Relaxed structures from a DFT study of interstitial H in amorphous InGaZnO4 of low density (5.53 g/cm³)

They can include metastable forms and reference structures, such as a clean host or a free molecule. Learned potentials proposed many of the starting structures, and made any amorphous part.

A periodic cell (Ga24HIn24O96Zn24, charge +1), relaxed in HSE06:
169
Lattice="13.19 0 0 0 13.19 0 0 0 13.19" pbc="T T T"
O 1.671 3.655 0.033
In 8.036 4.736 0.184
Zn 8.554 7.629 0.218
O 5.692 0.889 0.314
O 11.353 11.676 0.331
In 11.4 4.68 0.381
Ga 3.166 7.197 0.461
Zn 12.157 7.908 0.51
O 0.354 0.738 0.556
O 10.021 8.809 0.621
Ga 5.826 9.357 0.585
Zn 9.482 12.565 0.617
O 9.955 1.235 0.712
O 4.427 3.714 0.681
O 4.68 7.997 1.132
O 7.438 3.003 1.247
Zn 11.784 1.209 1.469
O 7.699 6.414 1.538
O 0.709 11.166 1.566
O 9.775 4.671 1.714
Zn 1.42 4.496 1.76
O 2.315 6.31 1.794
O 3.387 12.63 1.788
O 12.743 4.712 2.016
Ga 12.119 11.291 1.97
O 8.756 11.486 2.011
Zn 1.498 12.99 1.958
In 6.468 1.29 2.177
O 12.975 7.87 2.23
O 6.774 9.177 2.234
In 9.207 2.692 2.423
Ga 4.239 3.817 2.484
In 9.13 9.541 2.49
In 6.002 7.08 2.627
O 11.642 12.826 2.919
O 11.252 2.451 2.972
Ga 1.279 7.164 3.042
O 2.55 3.645 3.086
O 5.246 5.216 3.105
O 11.178 10.196 3.123
O 6.097 12.646 3.144
O 8.236 1.109 3.276
Ga 4.302 12.367 3.345
O 5.394 2.629 3.399
In 9.136 5.907 3.366
O 9.778 7.857 3.437
O 0.924 0.814 3.533
Ga 11.983 4.076 3.545
Zn 11.681 8.332 3.586
Ga 6.087 9.925 3.832
In 8.11 12.351 3.792
O 4.433 10.673 4.019
Zn 12.285 1.11 4.089
O 8.359 3.936 4.114
Ga 6.546 4.421 4.229
O 2.147 8.355 4.169
O 7.192 6.314 4.347
O 10.903 5.255 4.405
O 3.704 0.477 4.483
O 0.89 5.929 4.454
O 5.418 8.311 4.525
O 7.71 10.381 4.509
Zn 11.112 11.654 4.488
Zn 1.633 4.133 4.694
Ga 1.999 0.935 4.935
O 13.021 3.332 4.951
Zn 3.578 9.217 5.065
In 4.75 2.071 5.346
O 12.484 8.063 5.358
O 9.429 12.083 5.461
Zn 1.254 7.499 5.623
Zn 12.055 6.155 5.654
Ga 6.522 7.399 5.724
O 5.807 3.775 5.788
O 11.651 1.121 5.893
O 2.51 2.593 5.863
O 12.185 11.116 5.938
Zn 9.018 3.748 6.11
O 1.682 12.986 6.337
Ga 12.223 2.765 6.543
O 7.93 8.283 6.508
In 8.382 10.418 6.631
In 10.011 0.327 6.912
O 8.12 5.323 6.886
In 11.905 9.272 6.864
O 4.903 0.889 7.017
O 8.696 1.958 6.957
O 5.461 6.695 7.014
O 3.43 9.593 7.029
O 10.697 6.725 7.128
O 10.792 3.717 7.165
Zn 6.245 4.929 7.29
O 6.571 11.151 7.312
In 0.05 12.142 7.337
O 13.023 5.359 7.362
Ga 8.881 6.921 7.378
O 1.459 7.559 7.472
Ga 1.975 2.896 7.654
O 10.077 9.651 7.703
In 3.194 13.087 7.748
O 0.243 2.348 7.918
Zn 4.995 10.336 8.005
Ga 11.318 5.243 8.057
Ga 2.032 9.159 8.135
O 0.308 10.071 8.092
O 2.371 4.562 8.195
Zn 6.915 12.754 8.242
O 8.888 12.378 8.3
Ga 1.239 6 8.409
O 11.64 13.11 8.385
Zn 5.174 2.104 8.528
O 3.091 1.848 8.773
Zn 4.994 7.316 8.753
O 5.464 4.001 8.874
In 8.295 2.258 8.951
O 3.924 11.649 8.989
O 1.322 12.767 9.011
O 8.925 7.423 9.147
O 6.611 1.108 9.264
Ga 10.042 8.957 9.446
O 3.304 6.728 9.496
O 5.651 9.076 9.499
In 13.03 0.999 9.574
O 8.246 4.191 9.582
Zn 3.759 4.823 9.551
O 11.728 8.157 9.83
O 11.252 5.253 9.876
O 1.95 9.157 10
In 10.127 12.53 10.023
O 6.146 6.391 10.064
O 0.788 6.425 10.215
H 5.087 9.323 10.239
O 11.108 10.681 10.242
O 9.483 1.334 10.288
Ga 6.604 4.65 10.257
In 13.035 9.805 10.269
Ga 2.891 1.851 10.646
In 2.596 11.749 10.576
Zn 9.509 5.147 10.712
Ga 12.199 6.595 10.722
In 7.5 7.779 10.68
Ga 2.298 7.387 10.91
O 8.911 9.381 10.87
O 1.073 1.978 10.959
O 3.668 3.466 11.002
O 11.757 0.488 11.17
O 3.462 0.331 11.417
O 0.68 11.416 11.415
O 8.528 6.346 11.935
In 10.356 1.996 11.994
O 6.579 4.078 11.96
O 9.092 11.847 11.984
Zn 7.573 10.698 12.073
O 3.277 6.069 12.198
In 10.527 10.143 12.247
O 9.759 3.964 12.285
O 12.588 9.293 12.402
O 3.185 10.951 12.422
Zn 12.733 12.608 12.445
O 11.91 6.383 12.521
Ga 3.274 4.287 12.587
O 2.085 8.255 12.602
O 7.064 8.735 12.567
Ga 0.601 2.289 12.714
Zn 5.87 2.661 12.928
O 12.082 2.833 12.93
In 1.354 10.159 13.064
O 5.92 11.038 13.078
In 4.396 12.519 13.126

A periodic cell (Ga24HIn24O96Zn24, charge +1), relaxed in r2SCAN:
169
Lattice="13.19 0 0 0 13.19 0 0 0 13.19" pbc="T T T"
O 1.626 3.733 0.022
O 5.951 11.128 0.037
In 8.047 4.709 0.089
Zn 8.411 7.663 0.151
Zn 12.949 7.719 0.332
O 11.333 11.71 0.33
O 5.542 0.949 0.403
In 11.414 4.72 0.363
Ga 3.135 7.22 0.498
O 0.374 0.735 0.577
O 4.438 3.856 0.647
Ga 5.758 9.422 0.636
Zn 9.434 12.582 0.637
O 9.928 1.263 0.698
O 9.713 8.906 0.732
O 7.412 2.999 1.222
O 4.579 8.087 1.199
Zn 11.777 1.285 1.443
O 7.606 6.4 1.515
O 9.732 4.65 1.61
O 0.681 11.152 1.706
Zn 1.354 4.488 1.793
O 2.405 6.24 1.842
O 3.33 12.517 1.835
Ga 12.06 11.344 1.977
Zn 1.477 13.009 2.007
O 12.697 4.844 2.09
O 8.778 11.527 2.079
In 6.455 1.294 2.209
O 0.069 7.892 2.216
O 6.713 9.164 2.298
In 9.19 2.676 2.394
Ga 4.184 3.842 2.449
In 5.908 7.094 2.649
In 9.046 9.538 2.627
O 11.572 12.856 2.939
O 11.246 2.497 2.984
O 2.499 3.522 3.016
O 11.157 10.193 3.123
O 5.114 5.254 3.168
In 8.962 5.859 3.185
Ga 1.468 7.128 3.163
O 6.082 12.642 3.198
O 8.216 1.131 3.327
O 5.371 2.681 3.386
Zn 11.841 8.413 3.354
Ga 4.289 12.336 3.383
H 1.977 9.424 3.534
O 0.883 0.82 3.565
Ga 11.942 4.134 3.608
O 9.88 7.763 3.584
In 8.104 12.364 3.849
Ga 6.065 9.922 3.919
O 8.261 3.919 4.042
O 2.259 8.627 4.003
Zn 12.239 1.125 4.083
O 4.409 10.672 4.133
Ga 6.457 4.388 4.205
O 7.139 6.329 4.32
O 3.678 0.501 4.442
O 10.651 5.154 4.396
O 1.273 5.917 4.5
O 7.758 10.315 4.509
Zn 11.106 11.658 4.51
O 5.372 8.319 4.633
Zn 1.713 4.04 4.687
Ga 1.978 0.909 4.96
O 13.037 3.417 4.957
Zn 10.746 6.854 5.225
In 4.75 2.041 5.349
O 12.336 8.03 5.283
Zn 3.651 9.205 5.324
O 9.442 12.074 5.495
O 5.793 3.745 5.799
Ga 6.521 7.362 5.766
O 11.71 1.114 5.918
O 2.511 2.561 5.883
O 12.207 11.082 5.926
Zn 9.077 3.789 6.009
Zn 0.444 6.703 5.997
O 1.713 12.908 6.326
Ga 12.267 2.779 6.539
O 7.944 8.254 6.543
In 8.39 10.423 6.731
O 8.121 5.324 6.825
In 10.033 0.332 6.944
O 8.757 2.002 6.906
In 11.927 9.26 6.906
O 4.926 0.82 7.004
O 5.452 6.618 7.025
O 10.851 3.788 7.095
O 10.624 6.81 7.138
O 3.467 9.646 7.181
Zn 6.262 4.873 7.294
O 6.529 11.167 7.252
In 0.051 12.137 7.346
O 1.434 7.579 7.425
O 0.011 5.414 7.453
Ga 8.783 6.887 7.515
Ga 2.023 2.895 7.695
O 10.084 9.614 7.783
In 3.225 13.002 7.757
O 0.278 2.35 7.924
Ga 11.439 5.317 7.927
O 0.295 10.076 8.142
O 2.513 4.539 8.207
Ga 2.008 9.136 8.158
Zn 6.878 12.755 8.191
Zn 5.133 10.267 8.29
O 8.876 12.333 8.294
O 11.638 13.084 8.415
Zn 5.174 2.043 8.518
Ga 1.488 6.057 8.508
Zn 4.984 7.381 8.729
O 3.116 1.793 8.794
O 5.517 3.91 8.847
In 8.305 2.308 8.904
O 1.341 12.729 9.025
O 4.032 11.684 9.088
O 6.653 1.096 9.232
O 8.904 7.326 9.276
O 3.231 6.743 9.435
O 5.857 8.935 9.427
O 8.281 4.264 9.494
Ga 10.018 8.922 9.536
In 13.046 0.99 9.586
Zn 3.917 4.869 9.558
O 11.248 5.297 9.76
O 11.737 8.155 9.839
O 5.954 6.268 10.124
O 1.933 9.156 10.061
In 10.075 12.511 10.073
Ga 6.638 4.608 10.234
O 9.471 1.344 10.259
O 0.831 6.408 10.271
In 13.009 9.828 10.33
O 11.078 10.675 10.335
Zn 9.479 5.351 10.593
In 7.253 7.862 10.614
In 2.626 11.699 10.603
Ga 2.913 1.854 10.667
Ga 12.229 6.557 10.659
Ga 2.294 7.415 10.944
O 1.082 2.006 10.968
O 3.672 3.496 11.01
O 8.896 9.317 10.961
O 11.746 0.533 11.188
O 3.411 0.323 11.484
O 0.687 11.456 11.462
O 6.683 3.892 11.877
O 8.381 6.363 11.898
In 10.344 2.057 11.962
O 9.043 11.853 12.016
Zn 7.546 10.671 12.12
O 9.841 4.071 12.155
O 3.28 6.164 12.177
In 10.483 10.081 12.36
Zn 12.699 12.642 12.449
O 12.089 6.356 12.488
O 12.568 9.316 12.474
O 3.202 10.873 12.473
Ga 3.235 4.355 12.562
O 6.907 8.762 12.562
Ga 0.614 2.296 12.727
O 1.839 8.186 12.75
Zn 5.812 2.67 12.943
O 12.084 2.811 13.041
In 1.334 10.243 13.141
In 4.358 12.511 13.173

A periodic cell (Ga24HIn24O96Zn24, charge +1), relaxed in HSE06:
169
Lattice="13.19 0 0 0 13.19 0 0 0 13.19" pbc="T T T"
O 1.627 3.722 0.024
O 5.937 11.106 0.02
In 8.052 4.706 0.09
Zn 8.428 7.659 0.132
Zn 12.931 7.723 0.336
O 11.343 11.7 0.327
O 5.585 0.928 0.4
In 11.413 4.713 0.365
Ga 3.141 7.223 0.497
O 0.371 0.738 0.57
O 4.421 3.821 0.648
Ga 5.776 9.404 0.626
Zn 9.443 12.568 0.638
O 9.932 1.254 0.699
O 9.715 8.921 0.715
O 7.423 3.003 1.229
O 4.606 8.065 1.184
Zn 11.773 1.278 1.447
O 7.628 6.398 1.512
O 9.734 4.646 1.608
O 0.691 11.151 1.677
Zn 1.364 4.501 1.785
O 2.396 6.266 1.843
O 3.35 12.54 1.836
Ga 12.076 11.347 1.97
Zn 1.485 13.011 2.002
O 12.699 4.826 2.076
O 8.79 11.525 2.1
In 6.463 1.298 2.209
O 0.05 7.882 2.224
O 6.724 9.153 2.29
In 9.19 2.679 2.4
Ga 4.194 3.832 2.449
In 5.931 7.081 2.631
In 9.065 9.542 2.607
O 11.601 12.858 2.935
O 11.242 2.503 2.98
O 2.509 3.555 3.023
O 5.15 5.24 3.133
O 11.17 10.207 3.119
In 8.972 5.86 3.177
Ga 1.459 7.14 3.164
O 6.09 12.663 3.211
O 8.225 1.122 3.306
O 5.366 2.664 3.382
Zn 11.836 8.424 3.37
Ga 4.301 12.34 3.383
H 1.97 9.438 3.528
O 0.897 0.809 3.578
Ga 11.937 4.141 3.596
O 9.865 7.78 3.573
Ga 6.067 9.904 3.903
In 8.098 12.366 3.851
O 8.27 3.922 4.048
O 2.242 8.644 4
Zn 12.253 1.143 4.08
O 4.423 10.67 4.113
Ga 6.47 4.388 4.199
O 7.142 6.323 4.31
O 10.668 5.198 4.355
O 3.682 0.489 4.455
O 1.257 5.937 4.503
O 7.743 10.325 4.51
Zn 11.103 11.676 4.502
O 5.373 8.311 4.616
Zn 1.699 4.053 4.685
Ga 1.987 0.896 4.971
O 13.023 3.422 4.95
Zn 10.725 6.873 5.232
In 4.735 2.046 5.34
O 12.31 8.055 5.314
Zn 3.652 9.213 5.316
O 9.43 12.071 5.497
O 5.773 3.746 5.776
Ga 6.508 7.35 5.752
O 11.682 1.132 5.904
O 2.501 2.557 5.88
O 12.208 11.132 5.935
Zn 0.442 6.732 6.006
Zn 9.047 3.772 6.057
O 1.721 12.913 6.349
Ga 12.255 2.782 6.531
O 7.934 8.237 6.523
In 8.373 10.387 6.697
O 8.082 5.31 6.843
In 10.043 0.32 6.943
In 11.916 9.323 6.891
O 4.896 0.85 6.997
O 8.772 1.985 6.955
O 5.438 6.63 7.019
O 10.851 3.799 7.085
O 10.581 6.782 7.133
O 3.462 9.647 7.179
Zn 6.211 4.872 7.284
O 6.566 11.15 7.306
O 1.467 7.569 7.425
In 0.07 12.143 7.365
O 13.183 5.447 7.461
Ga 8.753 6.871 7.513
Ga 2.015 2.888 7.689
O 10.072 9.613 7.765
In 3.23 13.017 7.768
O 0.268 2.358 7.916
Ga 11.428 5.322 7.927
O 0.293 10.076 8.132
O 2.487 4.533 8.203
Ga 2.007 9.132 8.156
Zn 6.94 12.73 8.244
Zn 5.126 10.267 8.309
O 8.919 12.361 8.323
O 11.662 13.101 8.405
Zn 5.182 2.037 8.52
Ga 1.478 6.058 8.511
Zn 4.981 7.369 8.745
O 3.107 1.799 8.799
In 8.314 2.272 8.943
O 5.507 3.909 8.857
O 1.34 12.751 9.034
O 4.002 11.685 9.086
O 6.651 1.089 9.244
O 8.879 7.346 9.257
O 5.846 8.928 9.445
O 8.273 4.223 9.513
O 3.227 6.722 9.454
Ga 10.011 8.908 9.52
In 13.05 1.006 9.579
Zn 3.89 4.844 9.555
O 11.237 5.308 9.758
O 11.726 8.158 9.855
O 5.984 6.267 10.115
O 1.907 9.13 10.051
In 10.103 12.517 10.085
Ga 6.635 4.601 10.238
O 9.463 1.327 10.307
O 0.82 6.406 10.272
In 13.008 9.819 10.326
O 11.094 10.685 10.335
Zn 9.478 5.303 10.607
In 7.258 7.861 10.609
In 2.624 11.739 10.613
Ga 2.904 1.857 10.668
Ga 12.221 6.557 10.663
Ga 2.283 7.405 10.945
O 1.078 2.002 10.972
O 3.659 3.492 11.016
O 8.913 9.311 10.953
O 11.76 0.544 11.176
O 0.691 11.444 11.448
O 3.424 0.338 11.49
O 6.674 3.909 11.891
O 8.394 6.349 11.896
In 10.35 2.047 11.983
O 9.053 11.836 12.019
Zn 7.545 10.668 12.106
O 9.841 4.05 12.174
O 3.264 6.154 12.191
In 10.491 10.082 12.343
Zn 12.704 12.638 12.437
O 12.081 6.346 12.492
O 6.921 8.757 12.55
O 12.576 9.314 12.467
O 3.188 10.911 12.468
Ga 3.231 4.348 12.567
Ga 0.607 2.297 12.727
O 1.859 8.198 12.746
Zn 5.822 2.666 12.953
O 12.082 2.816 13.033
In 1.339 10.242 13.119
In 4.372 12.514 13.178

A periodic cell (Ga24HIn24O96Zn24, charge +1), relaxed in r2SCAN:
169
Lattice="13.19 0 0 0 13.19 0 0 0 13.19" pbc="T T T"
O 1.664 3.652 0.037
In 8.034 4.752 0.183
Zn 8.4 7.667 0.233
O 11.332 11.699 0.335
O 5.609 0.941 0.36
In 11.396 4.697 0.38
Zn 12.816 7.74 0.374
Ga 3.129 7.19 0.488
O 0.35 0.732 0.576
O 9.688 8.974 0.638
Ga 5.745 9.399 0.599
Zn 9.445 12.578 0.619
O 9.926 1.255 0.716
O 4.431 3.817 0.701
O 4.592 8.047 1.173
O 7.419 3.013 1.252
Zn 11.765 1.208 1.468
O 7.635 6.411 1.555
O 0.691 11.18 1.616
O 9.764 4.688 1.708
Zn 1.402 4.417 1.794
O 2.366 6.21 1.818
O 3.355 12.586 1.813
O 12.741 4.725 2.035
Ga 12.086 11.297 1.974
Zn 1.479 12.997 1.989
O 8.767 11.562 2.066
In 6.454 1.299 2.205
O 13.118 7.84 2.231
O 6.714 9.194 2.251
In 9.198 2.697 2.422
Ga 4.217 3.86 2.508
In 9.068 9.58 2.564
In 5.957 7.108 2.663
O 11.611 12.824 2.939
O 11.243 2.437 2.985
O 2.536 3.582 3.115
Ga 1.376 7.097 3.092
O 11.181 10.174 3.119
O 5.186 5.256 3.198
O 6.085 12.647 3.177
O 8.199 1.169 3.359
O 5.395 2.676 3.413
In 9.137 5.926 3.375
Ga 4.286 12.358 3.371
O 0.9 0.826 3.542
O 9.805 7.864 3.46
Zn 11.715 8.307 3.494
Ga 11.979 4.055 3.557
In 8.111 12.392 3.841
Ga 6.092 9.951 3.877
Zn 12.26 1.086 4.109
O 8.362 3.959 4.114
O 4.432 10.688 4.099
Ga 6.538 4.422 4.244
O 2.24 8.313 4.187
O 10.908 5.24 4.428
O 7.199 6.333 4.369
O 3.689 0.494 4.481
O 0.937 5.903 4.515
O 7.761 10.354 4.505
Zn 11.12 11.611 4.504
O 5.425 8.333 4.582
Zn 1.651 4.104 4.738
Ga 1.979 0.937 4.948
O 13.028 3.319 4.961
Zn 3.615 9.205 5.134
O 12.522 8.049 5.293
In 4.766 2.057 5.363
O 9.451 12.099 5.48
Zn 12.144 6.134 5.6
Zn 1.281 7.551 5.637
O 5.88 3.726 5.827
Ga 6.511 7.373 5.761
O 11.673 1.107 5.925
O 2.512 2.58 5.889
O 12.149 11.026 5.963
Zn 9.029 3.75 6.073
O 1.661 12.957 6.331
Ga 12.229 2.769 6.558
O 7.826 8.312 6.679
In 8.409 10.494 6.683
In 10.014 0.336 6.947
O 8.681 1.965 6.936
O 8.164 5.343 6.88
In 11.881 9.143 6.891
O 4.913 0.849 7.037
O 5.417 6.586 6.974
O 10.738 6.798 7.109
O 3.418 9.572 7.082
O 10.778 3.725 7.151
O 6.521 11.222 7.197
Zn 6.307 4.889 7.317
O 13.032 5.327 7.339
In 0.024 12.087 7.337
Ga 8.907 6.939 7.411
O 1.389 7.572 7.492
Ga 1.972 2.875 7.68
O 10.058 9.614 7.742
In 3.179 13.049 7.754
O 0.236 2.335 7.944
Ga 11.314 5.264 8.018
Zn 5.008 10.345 7.998
O 0.287 10.037 8.135
O 2.392 4.549 8.188
Ga 2.014 9.145 8.186
Zn 6.847 12.8 8.171
H 6.742 8.775 8.286
O 8.843 12.329 8.282
Ga 1.25 5.979 8.392
O 11.617 13.06 8.412
Zn 5.152 2.094 8.539
Zn 4.955 7.265 8.699
O 3.089 1.821 8.794
In 8.274 2.299 8.935
O 5.451 3.983 8.875
O 6.076 8.913 8.992
O 3.967 11.629 9.013
O 1.326 12.714 9.017
O 8.962 7.34 9.212
O 6.606 1.114 9.265
O 3.269 6.739 9.462
Ga 10.025 8.948 9.498
In 13.021 0.959 9.587
O 8.216 4.241 9.563
Zn 3.768 4.832 9.551
O 11.229 5.236 9.841
O 11.727 8.141 9.837
O 6.042 6.372 10.103
O 1.951 9.144 10.066
In 10.066 12.505 10.054
O 0.791 6.386 10.198
O 9.483 1.348 10.25
Ga 6.57 4.648 10.273
In 13.013 9.81 10.309
O 11.072 10.654 10.291
In 2.616 11.689 10.589
Ga 2.893 1.837 10.672
Zn 9.47 5.24 10.674
Ga 12.199 6.557 10.681
In 7.421 7.788 10.66
Ga 2.273 7.364 10.922
O 8.841 9.384 10.87
O 1.068 1.963 10.967
O 3.658 3.474 11.012
O 11.73 0.48 11.189
O 3.443 0.3 11.44
O 0.686 11.431 11.449
O 8.479 6.375 11.948
In 10.338 2.02 11.979
O 6.578 4.057 11.966
O 9.054 11.866 11.992
Zn 7.565 10.665 12.107
O 9.768 4.014 12.245
O 3.258 6.11 12.176
In 10.499 10.111 12.314
O 12.566 9.297 12.442
O 12.062 6.34 12.497
O 6.897 8.736 12.519
O 3.217 10.876 12.452
Zn 12.714 12.615 12.461
Ga 3.258 4.314 12.59
Ga 0.591 2.279 12.72
O 1.857 8.159 12.71
Zn 5.841 2.689 12.961
O 12.07 2.82 12.965
In 1.357 10.199 13.115
O 5.952 11.104 13.173
In 4.383 12.517 13.153

A periodic cell (Ga24HIn24O96Zn24, charge +1), relaxed in HSE06:
169
Lattice="13.19 0 0 0 13.19 0 0 0 13.19" pbc="T T T"
O 1.662 3.647 0.043
In 8.032 4.742 0.187
Zn 8.427 7.657 0.224
O 11.341 11.683 0.334
O 5.64 0.921 0.359
In 11.389 4.683 0.385
Zn 12.726 7.755 0.398
Ga 3.141 7.198 0.481
O 0.343 0.736 0.571
O 9.718 8.97 0.624
Ga 5.771 9.38 0.588
Zn 9.453 12.56 0.617
O 9.934 1.24 0.716
O 4.419 3.787 0.699
O 4.624 8.026 1.158
O 7.428 3.01 1.26
Zn 11.761 1.197 1.476
O 7.649 6.404 1.548
O 0.697 11.174 1.589
O 9.762 4.679 1.711
Zn 1.406 4.454 1.783
O 2.348 6.256 1.814
O 3.372 12.601 1.809
O 12.734 4.714 2.023
Ga 12.1 11.294 1.97
Zn 1.486 12.996 1.983
O 8.774 11.552 2.079
In 6.459 1.301 2.204
O 13.092 7.848 2.239
O 6.73 9.182 2.242
In 9.197 2.698 2.431
Ga 4.224 3.847 2.505
In 9.088 9.579 2.538
In 5.975 7.095 2.648
O 11.64 12.825 2.934
O 11.239 2.448 2.98
O 2.54 3.623 3.109
Ga 1.362 7.125 3.095
O 11.186 10.185 3.122
O 5.219 5.239 3.162
O 6.089 12.663 3.183
O 8.209 1.152 3.333
O 5.378 2.65 3.406
In 9.134 5.924 3.363
O 9.789 7.865 3.434
Ga 4.295 12.362 3.366
Zn 11.701 8.314 3.513
O 0.915 0.815 3.556
Ga 11.974 4.069 3.551
In 8.101 12.386 3.837
Ga 6.091 9.93 3.858
Zn 12.273 1.108 4.103
O 8.361 3.956 4.118
O 4.441 10.682 4.067
Ga 6.546 4.427 4.243
O 2.199 8.335 4.209
O 10.904 5.262 4.399
O 7.198 6.329 4.361
O 3.692 0.48 4.49
O 0.919 5.916 4.496
O 7.738 10.364 4.509
Zn 11.114 11.636 4.493
O 5.421 8.32 4.558
Zn 1.634 4.114 4.726
Ga 1.989 0.924 4.959
O 13.012 3.326 4.958
Zn 3.6 9.223 5.118
O 12.485 8.065 5.329
In 4.75 2.06 5.352
O 9.435 12.091 5.481
Zn 12.066 6.159 5.636
Zn 1.245 7.522 5.644
Ga 6.497 7.37 5.748
O 5.851 3.729 5.802
O 11.654 1.115 5.913
O 2.501 2.579 5.888
O 12.162 11.093 5.962
Zn 9.01 3.739 6.105
O 1.675 12.963 6.353
Ga 12.221 2.763 6.554
O 7.824 8.298 6.653
In 8.396 10.463 6.652
In 10.023 0.322 6.944
O 8.123 5.324 6.89
In 11.886 9.236 6.867
O 4.883 0.88 7.03
O 8.701 1.949 6.974
O 5.406 6.602 6.971
O 10.693 6.744 7.117
O 3.413 9.598 7.075
O 10.783 3.721 7.154
O 6.553 11.205 7.244
Zn 6.257 4.887 7.303
O 13.014 5.355 7.356
Ga 8.877 6.916 7.405
In 0.044 12.111 7.355
O 1.435 7.561 7.492
Ga 1.969 2.878 7.678
O 10.058 9.614 7.72
In 3.184 13.069 7.769
O 0.233 2.341 7.938
Ga 11.305 5.248 8.04
Zn 5 10.354 8.016
O 0.288 10.049 8.12
O 2.369 4.55 8.199
Ga 2.016 9.148 8.173
Zn 6.908 12.774 8.221
H 6.73 8.795 8.317
O 8.884 12.346 8.308
Ga 1.236 5.985 8.401
O 11.638 13.081 8.407
Zn 5.161 2.09 8.541
Zn 4.97 7.26 8.717
O 3.082 1.831 8.8
O 5.447 3.983 8.886
In 8.29 2.267 8.964
O 6.061 8.921 9.013
O 3.946 11.644 9.017
O 1.326 12.739 9.028
O 8.944 7.363 9.188
O 6.611 1.108 9.268
O 3.289 6.735 9.491
Ga 10.028 8.938 9.477
In 13.026 0.976 9.588
O 8.221 4.201 9.58
Zn 3.751 4.822 9.557
O 11.229 5.24 9.859
O 11.722 8.143 9.852
O 1.931 9.138 10.045
O 6.083 6.367 10.097
In 10.098 12.509 10.061
O 0.789 6.397 10.205
O 9.48 1.331 10.29
Ga 6.579 4.638 10.274
In 13.016 9.801 10.302
O 11.087 10.658 10.284
In 2.614 11.723 10.598
Ga 2.886 1.841 10.675
Zn 9.476 5.185 10.698
Ga 12.199 6.56 10.694
In 7.452 7.77 10.667
Ga 2.277 7.371 10.921
O 8.867 9.37 10.864
O 1.066 1.962 10.974
O 3.649 3.471 11.02
O 11.745 0.485 11.181
O 3.453 0.316 11.444
O 0.688 11.417 11.435
O 8.495 6.355 11.949
In 10.344 2.005 11.998
O 6.584 4.056 11.97
O 9.068 11.847 11.988
Zn 7.565 10.661 12.084
O 3.248 6.097 12.193
O 9.762 3.987 12.271
In 10.507 10.11 12.295
O 12.576 9.293 12.434
O 3.204 10.915 12.446
O 12.035 6.334 12.507
O 6.925 8.728 12.511
Zn 12.719 12.608 12.455
Ga 3.252 4.307 12.596
Ga 0.586 2.283 12.724
O 1.919 8.193 12.683
O 12.069 2.829 12.945
Zn 5.845 2.683 12.967
In 1.364 10.195 13.092
O 5.941 11.079 13.148
In 4.396 12.517 13.154
